Relaxed point defects in Zr2Ga3 (Fdd2)

Each is one defect in a periodic cell, named by the atoms that it adds and removes. Nearby atoms may have rearranged, and its site needn't be the most stable one. Unless it was free, the lattice is the bulk crystal's, which may come from another functional.

One interstitial H atom (Ga6HZr4), relaxed in r2SCAN with the lattice free:
11
Lattice="9.4641 0.0603 -0.0167 14.1913 0.0761 2.737 14.1522 -6.8446 0.0109" pbc="T T T"
Zr 7.756 -0.71 0.015
Zr 15.809 -6.1 0.074
H 14.831 -4.27 0.087
Ga 4.75 -0.019 0.691
Ga 19.586 -1.525 1.318
Ga 22.886 -5.3 1.434
Zr 18.197 -4.107 1.401
Zr 14.888 -2.704 1.37
Ga 21.394 -3.295 1.877
Ga 25.306 -4.995 2.736
Ga 26.696 -1.661 2.657
